Relaxed surfaces of ZnSnGaSb3 (C2221)

Miller indices refer to the conventional cell with roughly a = 6.2 Å, b = 18.7 Å, c = 6.2 Å. A slab's termination, or an adsorbate's site, needn't be the most stable one. Unless it was free, the lattice is the bulk crystal's, which may come from another functional.

A (121) slab (12 Ga, 36 Sb, 12 Sn and 12 Zn atoms), relaxed in r2SCAN+rVV10 with the first 28 atoms held:
72
Lattice="8.7935 0 0 -0.0313 20.6904 0 0 0 26.2884" pbc="T T F"
Sb 7.667 17.391 10.979
Sn 3.278 12.246 11.12
Zn 7.675 12.257 11.125
Sb 3.27 17.292 11.189
Zn 1.087 8.433 11.758
Sn 5.484 8.445 11.764
Sb 0.964 13.694 11.801
Sb 5.592 13.695 11.799
Sb 7.807 9.931 12.324
Ga 3.294 4.707 12.437
Ga 7.69 4.704 12.436
Sb 3.161 9.825 12.55
Sb 1.096 6.111 12.969
Zn 1.103 0.978 13.115
Sn 5.5 0.966 13.11
Sb 5.492 6.012 13.179
Zn 3.278 17.844 13.748
Sb 3.185 2.415 13.791
Sb 7.814 2.415 13.789
Sn 7.675 17.856 13.754
Sb 1.204 19.342 14.314
Ga 1.087 14.115 14.426
Ga 5.484 14.118 14.427
Sb 5.352 19.236 14.54
Sb 3.286 15.522 14.959
Zn 3.294 10.389 15.105
Sn 7.69 10.377 15.1
Sb 7.682 15.423 15.169
Sn 1.118 10.288 7.108
Sb 1.171 15.93 7.747
Sn 7.69 14.359 7.822
Sb 5.398 15.901 7.762
Zn 3.277 14.393 7.858
Zn 5.487 10.608 8.298
Sb 3.247 11.831 8.308
Sb 7.8 11.669 8.521
Sn 1.092 2.657 8.553
Sb 5.495 8.025 8.897
Ga 3.246 6.621 9.036
Ga 7.74 6.6 9.039
Sb 1.091 8.108 9.075
Sn 3.181 19.503 9.322
Zn 5.47 2.891 9.7
Sb 7.729 4.126 9.823
Sb 3.233 4.154 9.812
Sb 5.456 0.371 10.312
Zn 7.756 19.916 10.326
Ga 1.091 15.97 10.43
Ga 5.448 15.977 10.431
Sb 1.212 0.532 10.5
Sn 1.162 6.665 15.742
Sb 1.217 11.841 15.734
Sb 5.375 11.836 15.739
Zn 5.537 6.799 15.772
Sb 5.558 4.23 16.391
Ga 7.844 2.847 16.477
Ga 3.247 2.883 16.453
Sb 3.411 8.162 16.515
Sb 7.67 8.062 16.715
Sn 1.077 19.882 17.093
Zn 5.58 20.043 17.099
Sb 1.145 4.3 17.299
Sn 3.276 16.154 17.728
Sb 3.437 0.636 17.816
Zn 7.882 15.97 17.813
Sb 5.754 17.532 17.789
Sb 7.685 0.698 17.983
Ga 1.075 12.995 18.106
Ga 5.599 13.007 18.084
Sb 1.032 17.557 18.705
Sb 3.346 13.769 19.283
Sb 7.73 13.789 19.36

A (153) slab (12 Ga, 36 Sb, 12 Sn and 12 Zn atoms), relaxed in r2SCAN+rVV10 with the first 29 atoms held:
72
Lattice="11.6672 0 0 -3.3886 17.8044 0 0 0 24.3075" pbc="T T F"
Sb 10.358 6.359 10.111
Sn 1.253 7.52 10.196
Zn 5.403 16.418 10.19
Sb 4.471 1.585 10.626
Sb 8.741 10.656 10.716
Sn 7.065 2.662 10.798
Zn -0.473 11.569 10.804
Sb 7.074 14.62 11.102
Sb 2.978 5.582 11.286
Ga 5.404 6.68 11.368
Ga -2.126 15.583 11.369
Sb 1.273 9.863 11.755
Sb 8.707 0.635 11.854
Sn 11.27 1.796 11.939
Zn 3.752 10.694 11.933
Sb -0.569 13.666 12.369
Sb 7.09 4.933 12.459
Zn 9.543 5.845 12.547
Sn 2.025 14.742 12.541
Sb 5.423 8.896 12.845
Sb -2.061 17.663 13.029
Ga 3.753 0.956 13.111
Ga 7.89 9.859 13.112
Sb -0.378 4.139 13.497
Sb 3.668 12.716 13.597
Zn 2.101 4.97 13.676
Sn 6.23 13.877 13.682
Sb 9.447 7.942 14.112
Sb 2.05 17.013 14.202
Sb 3.447 4.892 7.192
Sb 7.4 13.691 7.251
Sb 2.377 7.58 7.551
Sb 6.375 16.402 7.642
Zn 5.914 5.019 8.015
Sn 2.788 13.159 8.014
Sn -1.588 13.764 7.979
Sb 7.739 3.158 8.119
Sb 0.249 11.72 8.207
Ga 4.452 8.874 8.538
Ga -3.269 17.74 8.499
Sn 9.11 8.585 8.671
Zn 10.023 4.046 8.927
Sb 6.513 7.366 9.043
Sb -1.107 16.32 8.962
Sb 0.454 2.471 9.294
Ga 2.989 3.609 9.487
Sb 4.513 11.336 9.477
Ga 7.008 12.401 9.644
Zn 1.289 17.061 9.598
Sb 3.057 15.278 9.965
Zn 8.117 0.049 14.404
Sn 0.492 9.025 14.417
Sb 3.702 3.125 14.629
Sb 8.073 11.967 14.707
Ga 6.288 3.949 14.803
Ga -1.088 13.078 14.921
Sn 4.431 8.094 15.409
Zn -3.008 16.842 15.397
Sb 1.894 6.85 15.538
Sb 6.167 15.97 15.568
Sn 10.271 2.718 15.691
Zn 2.855 11.526 15.803
Ga 7.826 7.053 15.868
Ga 0.182 16.554 15.989
Sb 7.644 2.108 16.14
Sb 0.287 11.193 16.181
Zn 6.355 11.116 16.356
Sn 2.691 1.243 16.477
Sb 5.806 5.866 16.729
Sb -1.606 14.933 16.742
Sb 0.07 1.034 17.327
Sb 4.351 10.091 17.425

A (110) slab (4 Ga, 12 Sb, 4 Sn and 4 Zn atoms), relaxed in r2SCAN+rVV10 with the first 10 atoms held:
24
Lattice="6.229 0 0 0 9.8653 0 0 0 25.9545" pbc="T T F"
Sn 4.672 2.479 10.977
Sb 3.196 7.305 11.029
Ga 1.557 5.422 11.952
Sb 0 0.433 12.119
Zn 4.672 8.35 12.923
Sb 3.033 3.484 13.032
Sb 6.147 6.381 13.818
Zn 1.557 1.515 13.927
Sb 3.115 9.433 14.73
Ga 4.672 4.443 14.897
Sb 2.575 5.935 7.33
Sb 0.451 7.905 7.733
Zn 2.017 3.677 8.56
Sb 3.321 1.433 8.719
Ga 4.659 6.519 8.924
Sn 1.577 9.366 9.925
Sb 6.213 4.551 9.965
Sb 0.044 2.514 15.861
Sn 1.478 7.448 15.904
Sn 4.496 0.616 16.948
Sb 3.03 5.193 16.913
Ga 2.285 2.526 17.452
Zn 4.772 6.774 17.815
Sb 0.174 8.652 18.197

A (221) slab (16 Ga, 48 Sb, 16 Sn and 16 Zn atoms), relaxed in r2SCAN+rVV10 with the first 34 atoms held:
96
Lattice="13.9186 0 0 2.7679 19.5354 0 0 0 24.9963" pbc="T T F"
Ga 2.778 5.083 10.684
Ga 4.162 14.85 10.684
Sb 11.933 6.726 10.96
Sb 13.317 16.494 10.96
Zn 13.909 8.435 11.138
Zn 15.293 18.203 11.138
Sb 7.73 0.44 11.502
Sb 9.114 10.208 11.502
Zn 9.737 2.123 11.562
Zn 11.121 11.89 11.562
Sb 4.827 3.874 11.882
Sb 6.211 13.641 11.882
Ga 6.949 5.475 12.016
Ga 8.333 15.243 12.016
Sb 1.966 7.1 12.22
Sb 3.35 16.867 12.22
Sb 11.744 0.745 12.53
Sn 4.162 8.842 12.466
Sb 13.128 10.513 12.53
Sn 5.546 18.61 12.466
Sn 13.909 2.506 12.897
Sn 15.293 12.273 12.897
Sb 9.071 4.206 13.002
Sb 10.455 13.974 13.002
Ga 11.121 5.873 13.347
Ga 12.505 15.64 13.347
Sb 6.357 7.516 13.623
Sb 7.741 17.284 13.623
Zn 8.333 9.225 13.801
Zn 9.717 18.993 13.801
Sb 2.155 1.23 14.165
Zn 4.162 2.913 14.225
Sb 3.539 10.998 14.165
Zn 5.546 12.68 14.225
Sb 11.358 19.394 7.25
Sn 11.626 9.976 7.501
Sb 6.827 2.126 7.568
Sb 7.049 12.963 7.705
Sb 3.402 5.586 8.131
Sb 5.086 15.101 8.131
Sn 11.087 0.76 8.19
Sn 14.726 6.653 8.178
Sb 15.993 18.633 8.523
Ga 8.339 4.027 8.586
Sb 14.26 9.372 8.614
Ga 9.352 13.851 8.614
Zn 5.208 7.286 8.884
Zn 6.587 17.005 8.95
Sb 11.608 12.55 9.01
Sb 10.764 3.303 9.224
Zn 0.981 0.875 9.338
Zn 2.456 10.766 9.298
Ga 12.926 4.896 9.41
Sb 7.639 6.395 9.504
Sn 9.976 8.267 9.555
Sb 8.982 16.221 9.582
Sn 11.188 17.929 9.749
Sb 4.772 9.687 9.783
Ga 13.578 14.146 9.758
Sb 6.149 19.437 9.794
Sn 5.602 1.71 10.159
Sn 6.939 11.531 10.187
Sb 0.851 3.278 10.341
Sb 2.05 13.16 10.257
Sb 13.378 4.862 14.452
Sb 14.539 14.473 14.481
Sb 10.614 8.144 14.674
Ga 2.722 16.082 14.695
Sb 11.793 17.715 14.785
Ga 1.818 6.545 14.863
Sb 6.191 1.585 15.172
Sn 14.035 19.418 15.21
Sn 13.003 9.794 15.323
Sb 7.344 11.085 15.309
Sn 8.393 3.295 15.619
Sn 9.771 12.854 15.631
Sb 4.525 14.477 15.766
Sb 3.569 4.934 15.95
Zn 12.043 3.397 16.019
Ga 5.434 6.878 16.016
Ga 6.736 16.172 16.088
Zn 4.211 19.163 16.094
Ga 9.125 6.887 16.327
Sb 15.946 17.861 16.541
Sb 15.045 8.391 16.648
Ga 10.119 16.983 16.648
Zn 3.136 10.27 16.654
Zn 14.429 12.957 16.654
Sb 10.369 1.844 17.092
Sb 12.057 11.78 17.064
Sn 8.507 19.102 17.054
Sb 5.672 9.352 17.183
Sb 7.403 5.376 17.355
Sb 8.787 14.901 17.362
Sb 2.921 12.818 17.655
Sb 6.016 18.202 17.723

A (171) slab (20 Ga, 60 Sb, 20 Sn and 20 Zn atoms), relaxed in r2SCAN+rVV10 with the first 48 atoms held:
120
Lattice="8.7935 0 0 4.2874 36.0279 0 0 0 25.7189" pbc="T T F"
Sb 7.776 15.304 10.724
Sb 5.523 33.318 10.724
Sb 3.13 15.09 10.854
Sb 9.67 33.104 10.854
Sn 3.247 17.898 10.999
Zn 7.644 17.905 11.01
Zn 5.39 35.919 11.01
Sn 9.787 35.912 10.999
Sb 5.477 8.007 11.437
Sb 3.224 26.021 11.437
Sb 1.079 7.809 11.558
Sb 7.62 25.823 11.558
Zn 5.469 10.611 11.711
Sn 9.865 10.618 11.722
Sn 7.612 28.632 11.722
Zn 12.009 28.625 11.711
Sb 3.185 0.715 12.367
Sb 7.814 0.717 12.366
Sb 5.561 18.731 12.366
Sb 9.726 18.729 12.367
Ga 3.294 3.374 12.505
Ga 7.69 3.372 12.502
Ga 5.437 21.386 12.502
Ga 9.834 21.388 12.505
Sb 3.395 11.548 13.01
Sb 9.935 29.562 13.01
Sb 7.542 11.334 13.14
Sb 5.289 29.348 13.14
Zn 3.262 14.149 13.296
Sn 7.659 14.142 13.285
Sn 5.406 32.156 13.285
Zn 9.803 32.163 13.296
Sb 1.096 4.251 13.723
Sb 7.636 22.265 13.723
Sb 5.492 4.053 13.844
Sb 3.239 22.067 13.844
Zn 1.087 6.855 13.997
Sn 5.484 6.862 14.008
Sn 3.231 24.876 14.008
Zn 7.628 24.869 13.997
Sb 5.345 14.973 14.652
Sb 9.974 14.975 14.651
Sb 7.72 32.989 14.651
Sb 11.885 32.987 14.652
Ga 5.453 17.632 14.79
Ga 9.85 17.63 14.788
Ga 7.597 35.644 14.788
Ga 11.993 35.646 14.79
Sb 8.399 7.941 7.688
Sb 2.551 7.951 7.686
Sb 6.151 26.174 7.678
Sb 9.088 26.162 7.685
Sn 7.514 35.073 8.061
Sn 1.1 3.752 8.153
Zn 11.994 35.37 8.2
Sb 5.497 0.81 8.295
Sb 3.936 18.792 8.362
Ga 5.509 28.594 8.439
Sb 1.077 0.782 8.461
Ga 3.239 10.326 8.489
Ga 7.705 10.315 8.489
Sb 6.825 18.678 8.474
Ga 9.719 28.58 8.457
Sb 9.864 11.742 9.057
Sn 5.436 14.614 9.081
Sb 7.615 30.025 9.107
Sb 5.473 11.577 9.222
Zn 3.328 21.149 9.219
Sn 7.486 21.225 9.244
Sb 12.009 29.75 9.194
Sn 11.975 32.78 9.185
Zn 5.467 3.341 9.267
Zn 7.613 32.631 9.407
Zn 9.823 14.16 9.843
Sb 3.228 4.382 10.038
Sb 7.73 4.357 10.024
Sb 9.937 22.402 9.992
Sb 5.267 22.641 10.113
Ga 9.762 25.174 10.123
Ga 5.48 25.314 10.144
Ga 3.24 7.079 10.179
Ga 7.714 7.065 10.182
Sb 3.154 7.832 15.429
Sb 7.799 7.843 15.406
Sb 9.692 25.657 15.402
Sb 5.555 25.762 15.372
Sn 9.773 28.517 15.648
Zn 7.614 10.6 15.723
Sn 3.26 10.769 15.75
Zn 5.384 28.458 15.652
Sb 1.121 0.395 16.069
Sb 5.505 0.488 16.07
Sb 3.256 18.109 16.23
Sb 7.645 18.087 16.184
Sn 1.162 3.228 16.361
Zn 5.446 3.161 16.366
Zn 3.156 21.051 16.417
Sn 7.706 21.067 16.377
Ga 7.489 31.814 17.041
Ga 12.124 31.795 17.059
Zn 3.891 6.119 17.232
Sb 9.689 11.596 17.223
Ga 5.616 14.278 17.16
Ga 9.589 14.282 17.158
Zn 10.463 23.917 17.181
Sb 7.468 29.149 17.163
Sb 12.076 29.156 17.164
Sb 5.586 11.579 17.266
Sn 4.403 24.003 17.305
Sn 6.622 6.145 17.401
Sb 3.209 15.602 17.667
Sb 7.64 3.631 17.934
Sb 5.387 21.496 17.895
Zn 4.802 34.704 17.909
Sb 3.395 3.74 17.987
Sb 9.916 21.556 17.996
Sn 10.851 34.747 18.055
Sb 7.61 15.848 18.158
Sb 9.768 32.248 18.484
Sb 5.427 32.365 18.663

A (171) slab (20 Ga, 60 Sb, 20 Sn and 20 Zn atoms), relaxed in r2SCAN+rVV10 with the first 48 atoms held:
120
Lattice="8.7935 0 0 4.2874 36.0279 0 0 0 25.7189" pbc="T T F"
Sb 7.776 15.304 10.724
Sb 5.523 33.318 10.724
Sb 3.13 15.09 10.854
Sb 9.67 33.104 10.854
Sn 3.247 17.898 10.999
Zn 7.644 17.905 11.01
Zn 5.39 35.919 11.01
Sn 9.787 35.912 10.999
Sb 5.477 8.007 11.437
Sb 3.224 26.021 11.437
Sb 1.079 7.809 11.558
Sb 7.62 25.823 11.558
Zn 5.469 10.611 11.711
Sn 9.865 10.618 11.722
Sn 7.612 28.632 11.722
Zn 12.009 28.625 11.711
Sb 3.185 0.715 12.367
Sb 7.814 0.717 12.366
Sb 5.561 18.731 12.366
Sb 9.726 18.729 12.367
Ga 3.294 3.374 12.505
Ga 7.69 3.372 12.502
Ga 5.437 21.386 12.502
Ga 9.834 21.388 12.505
Sb 3.395 11.548 13.01
Sb 9.935 29.562 13.01
Sb 7.542 11.334 13.14
Sb 5.289 29.348 13.14
Zn 3.262 14.149 13.296
Sn 7.659 14.142 13.285
Sn 5.406 32.156 13.285
Zn 9.803 32.163 13.296
Sb 1.096 4.251 13.723
Sb 7.636 22.265 13.723
Sb 5.492 4.053 13.844
Sb 3.239 22.067 13.844
Zn 1.087 6.855 13.997
Sn 5.484 6.862 14.008
Sn 3.231 24.876 14.008
Zn 7.628 24.869 13.997
Sb 5.345 14.973 14.652
Sb 9.974 14.975 14.651
Sb 7.72 32.989 14.651
Sb 11.885 32.987 14.652
Ga 5.453 17.632 14.79
Ga 9.85 17.63 14.788
Ga 7.597 35.644 14.788
Ga 11.993 35.646 14.79
Sb 2.549 7.947 7.686
Sb 8.398 7.938 7.686
Sb 6.15 26.171 7.676
Sb 9.086 26.158 7.683
Sn 7.51 35.07 8.064
Sn 1.098 3.745 8.161
Zn 11.988 35.363 8.198
Sb 5.493 0.804 8.292
Sb 3.938 18.791 8.36
Ga 5.511 28.591 8.439
Sb 1.07 0.776 8.461
Ga 3.237 10.323 8.488
Ga 7.706 10.312 8.488
Sb 6.826 18.677 8.474
Ga 9.716 28.576 8.456
Sb 9.864 11.741 9.055
Sn 5.434 14.61 9.079
Sb 7.615 30.025 9.106
Sb 5.473 11.575 9.221
Zn 3.331 21.148 9.218
Sn 7.487 21.229 9.231
Sb 12.008 29.746 9.191
Sn 11.975 32.773 9.187
Zn 5.466 3.338 9.264
Zn 7.613 32.629 9.405
Zn 9.822 14.155 9.846
Sb 3.229 4.38 10.036
Sb 7.727 4.356 10.024
Sb 9.939 22.4 9.992
Sb 5.269 22.641 10.113
Ga 9.762 25.171 10.122
Ga 5.48 25.314 10.143
Ga 3.24 7.078 10.179
Ga 7.715 7.066 10.182
Sb 3.156 7.841 15.424
Sb 7.804 7.852 15.399
Sb 5.557 25.746 15.384
Sb 9.689 25.658 15.403
Zn 5.388 28.442 15.643
Zn 7.641 10.621 15.732
Sn 9.765 28.518 15.65
Sn 3.267 10.785 15.762
Sb 1.119 0.406 16.064
Sb 5.506 0.479 16.065
Sb 3.26 18.121 16.215
Sb 7.649 18.08 16.186
Sn 1.168 3.25 16.372
Zn 5.447 3.158 16.372
Zn 3.16 21.008 16.412
Sn 7.707 21.055 16.377
Ga 7.479 31.835 17.042
Sb 12.083 29.133 17.137
Ga 12.099 31.773 17.055
Zn 3.893 6.12 17.217
Sb 5.605 11.633 17.214
Sb 9.704 11.632 17.206
Ga 5.586 14.339 17.181
Ga 9.685 14.332 17.178
Zn 10.454 23.915 17.18
Sb 7.46 29.162 17.156
Sn 4.395 23.971 17.305
Sn 6.633 6.138 17.382
Sb 3.239 15.69 17.82
Sb 7.637 3.628 17.926
Sb 5.386 21.47 17.9
Zn 4.823 34.692 17.882
Sb 3.409 3.74 17.981
Sb 9.921 21.554 17.992
Sn 10.85 34.721 18.037
Sb 7.643 15.839 18.16
Sb 9.759 32.226 18.48
Sb 5.401 32.344 18.652

A (191) slab (12 Ga, 36 Sb, 12 Sn and 12 Zn atoms), relaxed in r2SCAN+rVV10 with the first 24 atoms held:
72
Lattice="8.7935 0 0 2.128 21.8896 0 0 0 24.2931" pbc="T T F"
Sb 5.446 15.665 10.902
Sb 5.617 1.107 10.954
Sb 9.842 15.455 11.001
Sb 0.971 0.881 11.061
Sb 3.154 8.316 11.065
Sb 7.783 8.318 11.064
Zn 5.437 18.226 11.446
Sn 1.087 3.658 11.499
Zn 5.484 3.663 11.51
Ga 3.262 10.945 11.479
Ga 7.659 10.944 11.477
Sn 9.834 18.232 11.458
Sb 9.858 11.691 12.783
Sb 3.364 19.022 12.835
Sb 3.402 4.343 12.945
Sb 7.567 4.342 12.946
Sb 5.46 11.481 12.882
Sb 7.511 18.796 12.942
Sn 5.453 14.257 13.338
Zn 9.85 14.252 13.327
Ga 3.278 6.97 13.358
Ga 7.675 6.971 13.36
Zn 3.231 21.579 13.391
Sn 7.628 21.573 13.38
Sb 3.985 1.55 6.97
Sb 6.885 1.501 7.04
Sb 6.187 8.895 6.985
Sb 9.071 8.763 7.12
Sb 2.514 16.113 7.141
Sb 8.384 16.13 7.134
Zn 3.299 3.763 8.109
Sn 7.492 3.942 8.142
Zn 5.553 11.119 8.141
Sn 9.711 11.202 8.196
Ga 3.093 18.422 8.204
Ga 7.805 18.44 8.19
Sb 1.17 5.035 8.968
Sb 5.446 19.374 9.035
Sb 3.374 12.235 9.097
Sb 9.85 19.851 9.065
Sb 7.485 12.462 9.246
Sb 5.245 5.067 9.264
Sn 3.341 0.366 9.491
Zn 7.68 0.615 9.475
Zn 1.03 7.729 9.542
Sn 5.509 7.859 9.548
Ga 3.192 14.976 9.513
Ga 7.703 15.118 9.544
Sb 1.092 7.616 14.698
Sb 5.46 7.749 14.683
Sb 3.18 0.433 14.811
Sb 7.816 0.373 14.823
Sb 3.123 14.931 14.791
Sb 7.784 14.968 14.77
Ga 7.753 3.02 15.338
Ga 3.223 3.123 15.344
Zn 5.404 10.349 15.328
Sn 1.132 10.398 15.306
Zn 7.617 17.573 15.37
Sn 3.242 17.74 15.366
Zn 9.298 5.769 16.41
Ga 6.344 20.448 16.381
Ga 8.85 20.394 16.392
Sn 6.549 5.915 16.538
Zn 3.874 13.086 16.45
Sn 6.595 13.122 16.608
Sb 5.46 3.395 16.773
Sb 1.096 3.35 16.915
Sb 7.617 10.583 16.89
Sb 9.734 18.036 16.948
Sb 5.526 18.08 16.949
Sb 3.352 10.659 16.971

A (110) slab (8 Ga, 24 Sb, 8 Sn and 8 Zn atoms), relaxed in r2SCAN+rVV10 with the first 20 atoms held:
48
Lattice="9.8653 0 0 0 12.458 0 0 0 26.0636" pbc="T T F"
Sn 2.479 1.557 10.977
Sb 7.305 3.033 11.029
Sn 2.479 7.786 10.977
Sb 7.305 9.262 11.029
Ga 5.422 4.672 11.952
Ga 5.422 10.901 11.952
Sb 0.433 0 12.119
Sb 0.433 6.229 12.119
Zn 8.35 1.557 12.923
Zn 8.35 7.786 12.923
Sb 3.484 3.196 13.032
Sb 3.484 9.425 13.032
Sb 6.381 0.082 13.818
Sb 6.381 6.311 13.818
Zn 1.515 4.672 13.927
Zn 1.515 10.901 13.927
Sb 9.433 3.115 14.73
Sb 9.433 9.344 14.73
Ga 4.443 1.557 14.897
Ga 4.443 7.786 14.897
Sb 5.995 3.576 6.955
Sb 7.845 5.76 7.67
Sb 9.08 0.608 7.91
Zn 3.768 3.955 8.261
Sb 1.253 2.824 8.739
Sb 1.358 9.093 8.684
Ga 6.784 1.796 8.778
Zn 3.147 10.857 8.953
Ga 6.546 7.264 9.403
Sb 4.764 0.113 9.899
Sn 9.273 4.698 9.949
Sb 4.302 5.993 9.918
Sn 9.405 10.982 9.883
Sb 2.426 0.097 15.779
Sn 7.377 4.652 15.867
Sb 2.604 6.1 15.856
Sn 7.522 11.041 15.923
Sb 5.304 9.454 16.847
Sb 5.117 3.214 16.885
Sn 0.555 7.767 16.872
Sn 0.693 1.978 17.145
Ga 2.9 10.6 17.442
Zn 6.843 1.557 17.731
Zn 6.791 7.675 17.869
Sb 8.581 5.923 18.131
Ga 2.664 4.338 18.195
Sb 8.706 12.358 18.168
Sb 1.327 9.375 19.023

A (110) slab (8 Ga, 24 Sb, 8 Sn and 8 Zn atoms), relaxed in r2SCAN+rVV10 with the first 20 atoms held:
48
Lattice="9.8653 0 0 0 12.458 0 0 0 26.0636" pbc="T T F"
Sn 2.479 1.557 10.977
Sb 7.305 3.033 11.029
Sn 2.479 7.786 10.977
Sb 7.305 9.262 11.029
Ga 5.422 4.672 11.952
Ga 5.422 10.901 11.952
Sb 0.433 0 12.119
Sb 0.433 6.229 12.119
Zn 8.35 1.557 12.923
Zn 8.35 7.786 12.923
Sb 3.484 3.196 13.032
Sb 3.484 9.425 13.032
Sb 6.381 0.082 13.818
Sb 6.381 6.311 13.818
Zn 1.515 4.672 13.927
Zn 1.515 10.901 13.927
Sb 9.433 3.115 14.73
Sb 9.433 9.344 14.73
Ga 4.443 1.557 14.897
Ga 4.443 7.786 14.897
Sb 6.003 3.581 6.966
Sb 7.862 5.755 7.674
Sb 9.064 0.592 7.922
Zn 3.78 3.955 8.275
Sb 1.274 2.826 8.728
Sb 1.358 9.093 8.686
Ga 6.784 1.79 8.783
Zn 3.146 10.857 8.959
Ga 6.561 7.26 9.404
Sb 4.763 0.113 9.902
Sn 9.286 4.687 9.949
Sb 4.31 6.001 9.919
Sn 9.402 10.977 9.887
Sb 2.427 0.102 15.778
Sn 7.377 4.653 15.865
Sb 2.607 6.097 15.864
Sn 7.52 11.04 15.922
Sb 5.12 3.213 16.886
Sn 0.548 7.761 16.866
Sb 5.305 9.445 16.85
Sn 0.69 1.977 17.146
Ga 2.914 10.607 17.434
Zn 6.838 1.55 17.746
Zn 6.789 7.666 17.876
Sb 8.581 5.918 18.136
Ga 2.664 4.327 18.196
Sb 8.708 12.351 18.169
Sb 1.268 9.438 18.989
